Relaxed crystal structures

BaTa2O3(PO4)2 (R32), relaxed in r2SCAN:
{"group": "R32", "cell": {"a": 5.087, "c": 29.583}, "sites": [["Ba", "3a", 0, 0, 0], ["Ta", "6c", 0, 0, 0.1311], ["P", "6c", 0, 0, 0.4021], ["O", "6c", 0, 0, 0.3511], ["O", "9e", 0.3862, 0, 0.5], ["O", "18f", 0.0131, 0.5784, 0.2469]]}

Ba8Ta16O24(PTeO3)(PO4)15 (R3), relaxed in r2SCAN:
{"group": "R3", "cell": {"a": 10.281, "c": 59.661}, "sites": [["Ba", "3a", 0, 0, 0], ["Ba", "3a", 0, 0, 0.4995], ["Ba", "9b", 0.4989, 0.4995, 0], ["Ba", "9b", 0.4705, 0.5091, 0.4999], ["Ta", "3a", 0, 0, 0.0642], ["Ta", "3a", 0, 0, 0.5659], ["Ta", "9b", 0.4992, 0.497, 0.0643], ["Ta", "9b", 0.4979, 0.4986, 0.567], ["Ta", "3a", 0, 0, 0.9355], ["Ta", "3a", 0, 0, 0.4315], ["Ta", "9b", 0.5015, 0.5005, 0.9352], ["Ta", "9b", 0.5045, 0.5002, 0.4334], ["P", "3a", 0, 0, 0.2041], ["P", "3a", 0, 0, 0.6998], ["P", "9b", 0.5056, 0.5029, 0.2025], ["P", "9b", 0.5022, 0.502, 0.7001], ["P", "3a", 0, 0, 0.7962], ["P", "3a", 0, 0, 0.2992], ["P", "9b", 0.5004, 0.4924, 0.7968], ["P", "9b", 0.4988, 0.4992, 0.2994], ["Te", "3a", 0, 0, 0.1644], ["O", "3a", 0, 0, 0.6746], ["O", "9b", 0.5123, 0.4989, 0.1772], ["O", "9b", 0.4979, 0.4998, 0.6748], ["O", "3a", 0, 0, 0.8219], ["O", "3a", 0, 0, 0.3244], ["O", "9b", 0.5058, 0.4724, 0.8217], ["O", "9b", 0.5006, 0.5012, 0.3246], ["O", "9b", 0.1992, 0.0006, 0.251], ["O", "9b", 0.6958, -0.0004, 0.2513], ["O", "9b", 0.1995, 0.4997, 0.2501], ["O", "9b", 0.6979, 0.4996, 0.2511], ["O", "9b", 0.201, 0.0008, 0.7492], ["O", "9b", 0.699, -0.003, 0.7488], ["O", "9b", 0.1969, 0.5025, 0.7491], ["O", "9b", 0.6962, 0.4992, 0.7468], ["O", "9b", 0.0097, 0.2862, 0.1228], ["O", "9b", 0.5066, 0.2859, 0.1218], ["O", "9b", 0.0064, 0.7824, 0.1222], ["O", "9b", 0.5076, 0.7891, 0.1186], ["O", "9b", 0.0087, 0.2849, 0.6235], ["O", "9b", 0.5066, 0.2839, 0.6237], ["O", "9b", 0.0055, 0.7847, 0.6241], ["O", "9b", 0.5073, 0.7868, 0.6241], ["O", "9b", 0.2841, 0.0026, 0.8781], ["O", "9b", 0.7886, 0.0099, 0.8782], ["O", "9b", 0.2938, 0.509, 0.8791], ["O", "9b", 0.7812, 0.5074, 0.8767], ["O", "9b", 0.285, 0.0035, 0.3748], ["O", "9b", 0.7852, 0.0092, 0.3757], ["O", "9b", 0.2864, 0.5076, 0.3754], ["O", "9b", 0.7816, 0.5068, 0.3758]]}

Ba8Ta16PoO24(PO3)(PO4)15 (R3), relaxed in r2SCAN:
{"group": "R3", "cell": {"a": 10.292, "c": 59.759}, "sites": [["Ba", "3a", 0, 0, 0], ["Ba", "3a", 0, 0, 0.4997], ["Ba", "9b", 0.4988, 0.4994, 0], ["Ba", "9b", 0.4678, 0.5098, 0.5002], ["Ta", "3a", 0, 0, 0.0641], ["Ta", "3a", 0, 0, 0.5661], ["Ta", "9b", 0.4991, 0.4966, 0.0642], ["Ta", "9b", 0.4979, 0.4982, 0.5672], ["Ta", "3a", 0, 0, 0.9356], ["Ta", "3a", 0, 0, 0.4311], ["Ta", "9b", 0.5015, 0.5005, 0.9354], ["Ta", "9b", 0.5049, 0.5005, 0.4333], ["P", "3a", 0, 0, 0.2042], ["P", "3a", 0, 0, 0.6997], ["P", "9b", 0.5059, 0.5032, 0.2028], ["P", "9b", 0.5024, 0.5023, 0.7], ["P", "3a", 0, 0, 0.796], ["P", "3a", 0, 0, 0.2992], ["P", "9b", 0.5004, 0.4914, 0.7964], ["P", "9b", 0.4988, 0.4992, 0.2995], ["Po", "3a", 0, 0, 0.1629], ["O", "3a", 0, 0, 0.6745], ["O", "9b", 0.5131, 0.4992, 0.1775], ["O", "9b", 0.4978, 0.4998, 0.6748], ["O", "3a", 0, 0, 0.8216], ["O", "3a", 0, 0, 0.3245], ["O", "9b", 0.5062, 0.4698, 0.8213], ["O", "9b", 0.5007, 0.5012, 0.3247], ["O", "9b", 0.1999, 0.0007, 0.2512], ["O", "9b", 0.6961, -0.0006, 0.2514], ["O", "9b", 0.2, 0.4997, 0.2503], ["O", "9b", 0.6987, 0.4997, 0.2513], ["O", "9b", 0.2016, 0.001, 0.7491], ["O", "9b", 0.6998, -0.0032, 0.7487], ["O", "9b", 0.1975, 0.5025, 0.749], ["O", "9b", 0.6965, 0.4992, 0.7465], ["O", "9b", 0.0105, 0.2866, 0.1226], ["O", "9b", 0.5065, 0.2851, 0.1217], ["O", "9b", 0.0064, 0.7821, 0.122], ["O", "9b", 0.5077, 0.7897, 0.118], ["O", "9b", 0.0088, 0.2843, 0.6236], ["O", "9b", 0.5067, 0.2835, 0.6238], ["O", "9b", 0.0055, 0.7842, 0.6242], ["O", "9b", 0.5073, 0.7863, 0.6241], ["O", "9b", 0.2836, 0.0024, 0.8783], ["O", "9b", 0.7884, 0.0101, 0.8784], ["O", "9b", 0.2937, 0.5091, 0.8795], ["O", "9b", 0.7805, 0.5075, 0.8768], ["O", "9b", 0.2846, 0.0032, 0.3747], ["O", "9b", 0.7846, 0.0095, 0.3756], ["O", "9b", 0.2861, 0.5077, 0.3752], ["O", "9b", 0.7807, 0.5068, 0.3757]]}

Ba8AuTa15O24(PO4)16 (R3), relaxed in r2SCAN:
{"group": "R3", "cell": {"a": 10.128, "c": 59.301}, "sites": [["Ba", "3a", 0, 0, 0], ["Ba", "3a", 0, 0, 0.5004], ["Ba", "9b", 0.5014, 0.5001, 0.0003], ["Ba", "9b", 0.4986, 0.5012, 0.4999], ["Au", "3a", 0, 0, 0.0639], ["Ta", "3a", 0, 0, 0.5659], ["Ta", "9b", 0.503, 0.5026, 0.0663], ["Ta", "9b", 0.5003, 0.4999, 0.5658], ["Ta", "3a", 0, 0, 0.9345], ["Ta", "3a", 0, 0, 0.435], ["Ta", "9b", 0.4998, 0.5, 0.9346], ["Ta", "9b", 0.5013, 0.4956, 0.4344], ["P", "3a", 0, 0, 0.2012], ["P", "3a", 0, 0, 0.7013], ["P", "9b", 0.4999, 0.4998, 0.2014], ["P", "9b", 0.4953, 0.4975, 0.7019], ["P", "3a", 0, 0, 0.7983], ["P", "3a", 0, 0, 0.2992], ["P", "9b", 0.5006, 0.5001, 0.7993], ["P", "9b", 0.5, 0.4999, 0.2991], ["O", "3a", 0, 0, 0.1758], ["O", "3a", 0, 0, 0.6758], ["O", "9b", 0.4994, 0.4989, 0.176], ["O", "9b", 0.4983, 0.4985, 0.6764], ["O", "3a", 0, 0, 0.8238], ["O", "3a", 0, 0, 0.3247], ["O", "9b", 0.5034, 0.5028, 0.8247], ["O", "9b", 0.5002, 0.5002, 0.3245], ["O", "9b", 0.1909, 0, 0.2503], ["O", "9b", 0.6915, 0.0002, 0.2503], ["O", "9b", 0.1913, 0.4999, 0.2503], ["O", "9b", 0.6913, 0.5002, 0.2502], ["O", "9b", 0.1914, -0.0017, 0.7504], ["O", "9b", 0.6912, 0.0013, 0.7502], ["O", "9b", 0.1929, 0.5046, 0.7504], ["O", "9b", 0.6902, 0.4995, 0.7506], ["O", "9b", 0.0077, 0.291, 0.1233], ["O", "9b", 0.5057, 0.2911, 0.1231], ["O", "9b", 0.0058, 0.7893, 0.1242], ["O", "9b", 0.506, 0.7915, 0.124], ["O", "9b", 0.0064, 0.2911, 0.6237], ["O", "9b", 0.5063, 0.2908, 0.6238], ["O", "9b", 0.0063, 0.791, 0.6237], ["O", "9b", 0.5065, 0.7912, 0.6236], ["O", "9b", 0.2912, 0.0066, 0.8768], ["O", "9b", 0.7913, 0.0065, 0.8769], ["O", "9b", 0.2909, 0.5065, 0.8768], ["O", "9b", 0.7911, 0.5065, 0.8768], ["O", "9b", 0.3002, 0.0157, 0.378], ["O", "9b", 0.7892, 0.0042, 0.3771], ["O", "9b", 0.2851, 0.5048, 0.3767], ["O", "9b", 0.8039, 0.5004, 0.3752]]}

BaTaReO3(PO4)2 (R3), relaxed in r2SCAN:
{"group": "R3", "cell": {"a": 5.12, "c": 29.362}, "sites": [["Ba", "3a", 0, 0, 0], ["Ta", "3a", 0, 0, 0.131], ["Re", "3a", 0, 0, 0.8705], ["P", "3a", 0, 0, 0.4017], ["P", "3a", 0, 0, 0.5973], ["O", "3a", 0, 0, 0.3503], ["O", "3a", 0, 0, 0.6486], ["O", "9b", 0.0033, 0.4195, 0.5011], ["O", "9b", 0.0134, 0.5782, 0.2467], ["O", "9b", 0.1067, 0.7589, 0.0862]]}

Ba3Ta5ReO9(PO4)6 (P1), relaxed in r2SCAN:
{"group": "P1", "cell": {"a": 8.795, "b": 8.799, "c": 10.285, "alpha": 73.49, "beta": 98.4, "gamma": 119.97}, "sites": [["Ba", "1a", 0, 0, 0], ["Ba", "1a", 0.3312, 0.6685, -0.0008], ["Ba", "1a", 0.6632, 0.3344, -0.0006], ["Re", "1a", 0.0009, 0.8772, 0.3876], ["Ta", "1a", 0.3306, 0.5353, 0.3926], ["Ta", "1a", 0.6649, 0.2062, 0.3944], ["Ta", "1a", -0.0052, 0.1334, 0.6074], ["Ta", "1a", 0.3303, 0.8001, 0.6041], ["Ta", "1a", 0.6684, 0.472, 0.6059], ["P", "1a", -0.0037, 0.6005, 0.2073], ["P", "1a", 0.3314, 0.2656, 0.2049], ["P", "1a", 0.6654, 0.9319, 0.2075], ["P", "1a", -0.0019, 0.4037, 0.7939], ["P", "1a", 0.3321, 0.0707, 0.7908], ["P", "1a", 0.6634, 0.738, 0.7934], ["O", "1a", -0.0056, 0.6503, 0.0543], ["O", "1a", 0.3358, 0.3199, 0.0521], ["O", "1a", 0.6671, 0.9824, 0.0547], ["O", "1a", 0.0054, 0.3539, 0.9466], ["O", "1a", 0.3283, 0.0184, 0.9439], ["O", "1a", 0.6619, 0.6871, 0.9462], ["O", "1a", 0.4605, 0.0407, 0.5001], ["O", "1a", 0.8023, 0.7029, 0.5023], ["O", "1a", 0.1255, 0.3707, 0.4983], ["O", "1a", 0.4612, 0.427, 0.4983], ["O", "1a", 0.7915, 0.0891, 0.4998], ["O", "1a", 0.1303, 0.7703, 0.4902], ["O", "1a", 0.0623, 0.0333, 0.495], ["O", "1a", 0.405, 0.7047, 0.4992], ["O", "1a", 0.7429, 0.3704, 0.5035], ["O", "1a", 0.1955, 0.1363, 0.735], ["O", "1a", 0.528, 0.8049, 0.7388], ["O", "1a", 0.8597, 0.467, 0.7462], ["O", "1a", 0.2802, 0.9023, 0.7382], ["O", "1a", 0.6144, 0.5708, 0.7407], ["O", "1a", 0.9471, 0.2361, 0.7402], ["O", "1a", 0.5162, 0.2225, 0.7405], ["O", "1a", 0.8485, 0.8905, 0.7423], ["O", "1a", 0.1793, 0.5573, 0.7359], ["O", "1a", 0.1973, 0.0627, 0.2526], ["O", "1a", 0.5309, 0.7302, 0.2602], ["O", "1a", 0.8623, 0.3981, 0.2603], ["O", "1a", 0.2804, 0.3822, 0.258], ["O", "1a", 0.6187, 0.0514, 0.2595], ["O", "1a", 0.9445, 0.7172, 0.2595], ["O", "1a", 0.516, 0.2976, 0.2602], ["O", "1a", 0.8537, 0.9658, 0.2593], ["O", "1a", 0.1817, 0.6326, 0.2595]]}

Ba8PdTa16O24(PO3)(PO4)15 (R3), relaxed in r2SCAN:
{"group": "R3", "cell": {"a": 10.208, "c": 59.023}, "sites": [["Ba", "3a", 0, 0, 0], ["Ba", "3a", 0, 0, 0.5008], ["Ba", "9b", 0.4998, 0.4994, 0.0005], ["Ba", "9b", 0.4903, 0.5104, 0.5013], ["Ta", "3a", 0, 0, 0.0658], ["Ta", "3a", 0, 0, 0.5664], ["Ta", "9b", 0.4994, 0.4995, 0.0662], ["Ta", "9b", 0.502, 0.4973, 0.5659], ["Ta", "3a", 0, 0, 0.9344], ["Ta", "3a", 0, 0, 0.435], ["Ta", "9b", 0.4999, 0.5, 0.9352], ["Ta", "9b", 0.5014, 0.4997, 0.4351], ["P", "3a", 0, 0, 0.1992], ["P", "3a", 0, 0, 0.7018], ["P", "9b", 0.4998, 0.5001, 0.2019], ["P", "9b", 0.501, 0.5005, 0.7015], ["P", "3a", 0, 0, 0.7989], ["P", "3a", 0, 0, 0.2998], ["P", "9b", 0.5007, 0.4997, 0.7997], ["P", "9b", 0.5005, 0.4995, 0.2996], ["Pd", "3a", 0, 0, 0.1616], ["O", "3a", 0, 0, 0.6762], ["O", "9b", 0.5013, 0.4988, 0.1763], ["O", "9b", 0.5006, 0.4998, 0.676], ["O", "3a", 0, 0, 0.8246], ["O", "3a", 0, 0, 0.3253], ["O", "9b", 0.5041, 0.4965, 0.8252], ["O", "9b", 0.4998, 0.4989, 0.3252], ["O", "9b", 0.1937, 0.0003, 0.2509], ["O", "9b", 0.6945, -0.0018, 0.2504], ["O", "9b", 0.1938, 0.5, 0.2507], ["O", "9b", 0.6976, 0.5019, 0.2504], ["O", "9b", 0.1958, -0.0002, 0.7507], ["O", "9b", 0.6942, 0.0001, 0.7509], ["O", "9b", 0.1949, 0.5009, 0.7506], ["O", "9b", 0.6942, 0.4996, 0.7504], ["O", "9b", 0.0068, 0.2889, 0.1242], ["O", "9b", 0.5069, 0.2899, 0.1239], ["O", "9b", 0.0067, 0.7915, 0.1247], ["O", "9b", 0.5079, 0.7905, 0.1235], ["O", "9b", 0.0063, 0.2875, 0.6243], ["O", "9b", 0.5067, 0.2883, 0.6243], ["O", "9b", 0.007, 0.7877, 0.6241], ["O", "9b", 0.5063, 0.787, 0.624], ["O", "9b", 0.2892, 0.0072, 0.8773], ["O", "9b", 0.7888, 0.007, 0.8773], ["O", "9b", 0.2861, 0.507, 0.8766], ["O", "9b", 0.7882, 0.5061, 0.8771], ["O", "9b", 0.2876, 0.0057, 0.377], ["O", "9b", 0.7882, 0.0073, 0.3772], ["O", "9b", 0.289, 0.507, 0.3773], ["O", "9b", 0.7871, 0.507, 0.3771]]}

Ba8NiTa16O24(PO3)(PO4)15 (R3), relaxed in r2SCAN:
{"group": "R3", "cell": {"a": 10.196, "c": 58.972}, "sites": [["Ba", "3a", 0, 0, 0], ["Ba", "3a", 0, 0, 0.5011], ["Ba", "9b", 0.5001, 0.4995, 0.0005], ["Ba", "9b", 0.4919, 0.5092, 0.5014], ["Ta", "3a", 0, 0, 0.066], ["Ta", "3a", 0, 0, 0.5666], ["Ta", "9b", 0.4994, 0.4999, 0.0664], ["Ta", "9b", 0.502, 0.4967, 0.5658], ["Ta", "3a", 0, 0, 0.9342], ["Ta", "3a", 0, 0, 0.4356], ["Ta", "9b", 0.4998, 0.5001, 0.9352], ["Ta", "9b", 0.5011, 0.4997, 0.4352], ["P", "3a", 0, 0, 0.1988], ["P", "3a", 0, 0, 0.702], ["P", "9b", 0.4994, 0.5003, 0.2018], ["P", "9b", 0.5006, 0.5, 0.7017], ["P", "3a", 0, 0, 0.7992], ["P", "3a", 0, 0, 0.2998], ["P", "9b", 0.5001, 0.5014, 0.8], ["P", "9b", 0.5005, 0.4994, 0.2996], ["Ni", "3a", 0, 0, 0.1643], ["O", "3a", 0, 0, 0.6764], ["O", "9b", 0.4999, 0.5, 0.1762], ["O", "9b", 0.5014, 0.5001, 0.6762], ["O", "3a", 0, 0, 0.8248], ["O", "3a", 0, 0, 0.3254], ["O", "9b", 0.5, 0.5021, 0.8256], ["O", "9b", 0.4996, 0.4985, 0.3252], ["O", "9b", 0.1931, 0.0004, 0.2509], ["O", "9b", 0.6938, -0.0022, 0.2503], ["O", "9b", 0.1928, 0.5001, 0.2508], ["O", "9b", 0.6976, 0.5022, 0.2503], ["O", "9b", 0.1948, -0.0001, 0.7509], ["O", "9b", 0.6932, 0, 0.751], ["O", "9b", 0.1941, 0.5007, 0.7507], ["O", "9b", 0.6947, 0.4999, 0.7511], ["O", "9b", 0.0061, 0.2891, 0.1243], ["O", "9b", 0.507, 0.2907, 0.124], ["O", "9b", 0.0067, 0.7925, 0.1246], ["O", "9b", 0.508, 0.7898, 0.1246], ["O", "9b", 0.0062, 0.2879, 0.6244], ["O", "9b", 0.5067, 0.2889, 0.6243], ["O", "9b", 0.007, 0.7881, 0.6241], ["O", "9b", 0.5062, 0.7873, 0.624], ["O", "9b", 0.2898, 0.0073, 0.8772], ["O", "9b", 0.789, 0.007, 0.8771], ["O", "9b", 0.2863, 0.5071, 0.8765], ["O", "9b", 0.7888, 0.5059, 0.8772], ["O", "9b", 0.2882, 0.0066, 0.3774], ["O", "9b", 0.7885, 0.0067, 0.3773], ["O", "9b", 0.2889, 0.5068, 0.3775], ["O", "9b", 0.7885, 0.5069, 0.3772]]}

Ba8Ta16PoO24(PO3)(PO4)15 (C2), relaxed in r2SCAN:
{"group": "C2", "cell": {"a": 17.791, "b": 10.26, "c": 20.774, "beta": 107.11}, "sites": [["Ba", "4c", -0.0016, -0.001, 0.7446], ["Ba", "4c", -0.0014, 0.5, 0.7474], ["Ba", "4c", 0.2525, 0.2529, 0.7491], ["Ba", "4c", 0.2524, 0.7516, 0.748], ["Ta", "4c", 0.0777, 0.9938, 0.9367], ["Ta", "4c", 0.0635, 0.4986, 0.9424], ["Ta", "4c", 0.3157, 0.2532, 0.9495], ["Ta", "4c", 0.3186, 0.7378, 0.9466], ["Ta", "4c", 0.0653, 0.0021, 0.4476], ["Ta", "4c", 0.0649, 0.502, 0.4471], ["Ta", "4c", 0.3148, 0.2526, 0.4466], ["Ta", "4c", 0.3151, 0.7525, 0.447], ["P", "4c", 0.2115, -0.0008, 0.8508], ["P", "4c", 0.2003, 0.4995, 0.8514], ["P", "4c", 0.4499, 0.2516, 0.8522], ["P", "4c", 0.4489, 0.7466, 0.8434], ["P", "4c", 0.2, 0.002, 0.3547], ["P", "4c", 0.1995, 0.5031, 0.3547], ["P", "4c", 0.4497, 0.252, 0.3541], ["P", "4c", 0.4498, 0.7511, 0.3542], ["O", "4c", 0.1936, 0.004, 0.7755], ["O", "4c", 0.1789, 0.4967, 0.7757], ["O", "4c", 0.4223, 0.2531, 0.7763], ["O", "4c", 0.4214, 0.7616, 0.7678], ["O", "4c", 0.1731, 0.002, 0.2787], ["O", "4c", 0.1712, 0.5062, 0.279], ["O", "4c", 0.4245, 0.2551, 0.2781], ["O", "4c", 0.4236, 0.749, 0.2783], ["O", "4c", 0.1123, 0.3553, -0.005], ["O", "4c", 0.0971, 0.861, 0.0001], ["O", "4c", 0.3344, 0.5919, 0.0083], ["O", "4c", 0.3573, 0.1083, 0.004], ["O", "4c", 0.0983, 0.351, 0.5001], ["O", "4c", 0.0989, 0.8517, 0.5012], ["O", "4c", 0.3486, 0.6014, 0.5002], ["O", "4c", 0.3495, 0.1019, 0.4998], ["Po", "2a", 0, 0.1558, 0], ["O", "2a", 0, 0.5296, 0], ["O", "4c", 0.2558, 0.2954, 0.0069], ["O", "2b", 0, 0.0559, 0.5], ["O", "2b", 0, 0.5556, 0.5], ["O", "4c", 0.2498, 0.3053, 0.4997], ["O", "4c", 0.0129, 0.1379, 0.8612], ["O", "4c", 0.0111, 0.642, 0.8771], ["O", "4c", 0.2628, 0.3946, 0.8823], ["O", "4c", 0.2709, 0.891, 0.8812], ["O", "4c", 0.015, 0.1473, 0.3808], ["O", "4c", 0.0143, 0.6471, 0.3797], ["O", "4c", 0.2646, 0.3987, 0.3796], ["O", "4c", 0.2653, 0.8987, 0.3806], ["O", "4c", 0.8757, 0.2168, 0.8683], ["O", "4c", 0.881, 0.7294, 0.8814], ["O", "4c", 0.1267, 0.4744, 0.8745], ["O", "4c", 0.133, 0.9694, 0.8675], ["O", "4c", 0.8791, 0.2197, 0.3809], ["O", "4c", 0.8785, 0.7196, 0.3797], ["O", "4c", 0.1298, 0.4697, 0.3822], ["O", "4c", 0.1294, 0.9689, 0.3813], ["O", "4c", 0.9859, 0.3765, 0.877], ["O", "4c", 0.9906, 0.8835, 0.8779], ["O", "4c", 0.2352, 0.6342, 0.8779], ["O", "4c", 0.241, 0.1331, 0.8823], ["O", "4c", 0.983, 0.3872, 0.3801], ["O", "4c", 0.9833, 0.887, 0.3817], ["O", "4c", 0.233, 0.6385, 0.3816], ["O", "4c", 0.2326, 0.138, 0.3809]]}

Ba8Ta16PoO24(PO3)(PO4)15 (P1), relaxed in r2SCAN:
{"group": "P1", "cell": {"a": 10.279, "b": 10.291, "c": 20.903, "alpha": 75.66, "beta": 104.45, "gamma": 120.54}, "sites": [["Ba", "1a", 0, 0, 0], ["Ba", "1a", 0.4925, -0.0052, -0.0063], ["Ba", "1a", 0.0052, 0.5101, -0.0032], ["Ba", "1a", 0.4941, 0.5498, -0.0138], ["Ba", "1a", -0.0087, -0.0003, 0.4987], ["Ba", "1a", 0.4876, -0.0022, 0.4982], ["Ba", "1a", -0.014, 0.4995, 0.4977], ["Ba", "1a", 0.4876, 0.4966, 0.4984], ["Ta", "1a", 0.0473, 0.4309, 0.2014], ["Ta", "1a", 0.5442, 0.4376, 0.2029], ["Ta", "1a", 0.0549, 0.9363, 0.1972], ["Ta", "1a", 0.5579, 0.9243, 0.2024], ["Ta", "1a", 0.0526, 0.4341, 0.6906], ["Ta", "1a", 0.5534, 0.4362, 0.6904], ["Ta", "1a", 0.0538, 0.933, 0.6916], ["Ta", "1a", 0.5534, 0.9346, 0.6915], ["Ta", "1a", 0.4269, 0.0631, 0.305], ["Ta", "1a", 0.9247, 0.0614, 0.3069], ["Ta", "1a", 0.4152, 0.5613, 0.3077], ["Ta", "1a", 0.9157, 0.5638, 0.3033], ["Ta", "1a", 0.4234, 0.0692, 0.7957], ["Ta", "1a", 0.9194, 0.0639, 0.7943], ["Ta", "1a", 0.4215, 0.5652, 0.7964], ["Ta", "1a", 0.9191, 0.5623, 0.7979], ["P", "1a", 0.1807, 0.307, 0.1105], ["P", "1a", 0.7137, 0.2656, 0.102], ["P", "1a", 0.1952, 0.7956, 0.107], ["P", "1a", 0.6859, 0.7868, 0.1096], ["P", "1a", 0.1892, 0.2987, 0.5989], ["P", "1a", 0.6891, 0.2993, 0.5993], ["P", "1a", 0.1892, 0.7995, 0.5994], ["P", "1a", 0.689, 0.8006, 0.5991], ["P", "1a", 0.2909, 0.1957, 0.3982], ["P", "1a", 0.7909, 0.1998, 0.398], ["P", "1a", 0.2806, 0.6971, 0.3969], ["P", "1a", 0.7834, 0.6969, 0.3977], ["P", "1a", 0.2797, 0.2009, 0.8856], ["P", "1a", 0.7858, 0.1958, 0.8872], ["P", "1a", 0.2852, 0.7065, 0.8868], ["P", "1a", 0.788, 0.7048, 0.8891], ["O", "1a", 0.1789, 0.3511, 0.0358], ["O", "1a", 0.7349, 0.2864, 0.0305], ["O", "1a", 0.1713, 0.8182, 0.0314], ["O", "1a", 0.6483, 0.8175, 0.0342], ["O", "1a", 0.1657, 0.322, 0.5237], ["O", "1a", 0.6603, 0.3199, 0.5241], ["O", "1a", 0.1638, 0.8232, 0.5242], ["O", "1a", 0.6655, 0.8237, 0.5239], ["O", "1a", 0.3147, 0.1734, 0.4735], ["O", "1a", 0.8182, 0.1817, 0.4732], ["O", "1a", 0.3081, 0.6769, 0.4721], ["O", "1a", 0.8102, 0.6643, 0.4729], ["O", "1a", 0.2908, 0.1567, 0.9602], ["O", "1a", 0.819, 0.1492, 0.9609], ["O", "1a", 0.3127, 0.6844, 0.9626], ["O", "1a", 0.8104, 0.6821, 0.9648], ["O", "1a", 0.4427, 0.2521, 0.2602], ["O", "1a", 0.9344, 0.2447, 0.2554], ["O", "1a", 0.4309, 0.7462, 0.2565], ["O", "1a", 0.9381, 0.7505, 0.2497], ["O", "1a", 0.4336, 0.2496, 0.7413], ["O", "1a", 0.9313, 0.2441, 0.7372], ["O", "1a", 0.4334, 0.7486, 0.7437], ["O", "1a", 0.9358, 0.7463, 0.744], ["O", "1a", 0.2342, 0.4436, 0.253], ["O", "1a", 0.7342, 0.4482, 0.2473], ["O", "1a", 0.2402, 0.9544, 0.2497], ["O", "1a", 0.7354, 0.9332, 0.2604], ["O", "1a", 0.2362, 0.4455, 0.7448], ["O", "1a", 0.7343, 0.4438, 0.7459], ["O", "1a", 0.2393, 0.9461, 0.7436], ["O", "1a", 0.7353, 0.939, 0.7421], ["O", "1a", 0.0359, 0.0487, 0.2504], ["O", "1a", 0.5412, 0.051, 0.2498], ["O", "1a", 0.0389, 0.5518, 0.2532], ["O", "1a", 0.5422, 0.5606, 0.2548], ["O", "1a", 0.0416, 0.0499, 0.7439], ["O", "1a", 0.5435, 0.0528, 0.7452], ["O", "1a", 0.0354, 0.5436, 0.7465], ["O", "1a", 0.5394, 0.5509, 0.7449], ["O", "1a", 0.1219, 0.155, 0.3713], ["O", "1a", 0.6198, 0.1512, 0.3724], ["O", "1a", 0.1121, 0.659, 0.3709], ["O", "1a", 0.6147, 0.661, 0.3737], ["O", "1a", 0.1142, 0.1712, 0.857], ["O", "1a", 0.6166, 0.1623, 0.8658], ["O", "1a", 0.1168, 0.6662, 0.8625], ["O", "1a", 0.6189, 0.6663, 0.8625], ["O", "1a", 0.3305, 0.0913, 0.374], ["O", "1a", 0.8345, 0.0976, 0.3745], ["O", "1a", 0.3164, 0.5883, 0.3732], ["O", "1a", 0.8173, 0.5959, 0.3673], ["O", "1a", 0.321, 0.1034, 0.8571], ["O", "1a", 0.8138, 0.1016, 0.8502], ["O", "1a", 0.3244, 0.6021, 0.8624], ["O", "1a", 0.826, 0.5999, 0.8643], ["O", "1a", 0.3921, 0.3654, 0.3714], ["O", "1a", 0.886, 0.3684, 0.3685], ["O", "1a", 0.386, 0.8632, 0.3683], ["O", "1a", 0.8922, 0.8665, 0.3747], ["O", "1a", 0.3893, 0.3725, 0.8655], ["O", "1a", 0.8894, 0.3689, 0.8666], ["O", "1a", 0.3914, 0.8747, 0.8622], ["O", "1a", 0.893, 0.8734, 0.8633], ["Po", "1a", 0.4644, 0.245, 0.1021], ["O", "1a", 0.6918, 0.1062, 0.1389], ["O", "1a", 0.143, 0.6251, 0.134], ["O", "1a", 0.6486, 0.6175, 0.1312], ["O", "1a", 0.1506, 0.1306, 0.6259], ["O", "1a", 0.6518, 0.1318, 0.627], ["O", "1a", 0.1513, 0.6318, 0.6266], ["O", "1a", 0.6501, 0.6321, 0.6262], ["O", "1a", 0.1392, 0.1356, 0.1299], ["O", "1a", 0.8494, 0.3945, 0.139], ["O", "1a", 0.1009, 0.8496, 0.1305], ["O", "1a", 0.5865, 0.8127, 0.1435], ["O", "1a", 0.0874, 0.3405, 0.624], ["O", "1a", 0.5877, 0.3401, 0.6254], ["O", "1a", 0.0849, 0.8378, 0.6247], ["O", "1a", 0.5837, 0.8392, 0.6235], ["O", "1a", 0.3377, 0.4065, 0.1492], ["O", "1a", 1.062, 0.3307, 0.1318], ["O", "1a", 0.3671, 0.8874, 0.1335], ["O", "1a", 0.8578, 0.8918, 0.1301], ["O", "1a", 0.3588, 0.4038, 0.6252], ["O", "1a", 0.859, 0.4064, 0.6237], ["O", "1a", 0.3583, 0.9043, 0.6257], ["O", "1a", 0.858, 0.9033, 0.6261]]}
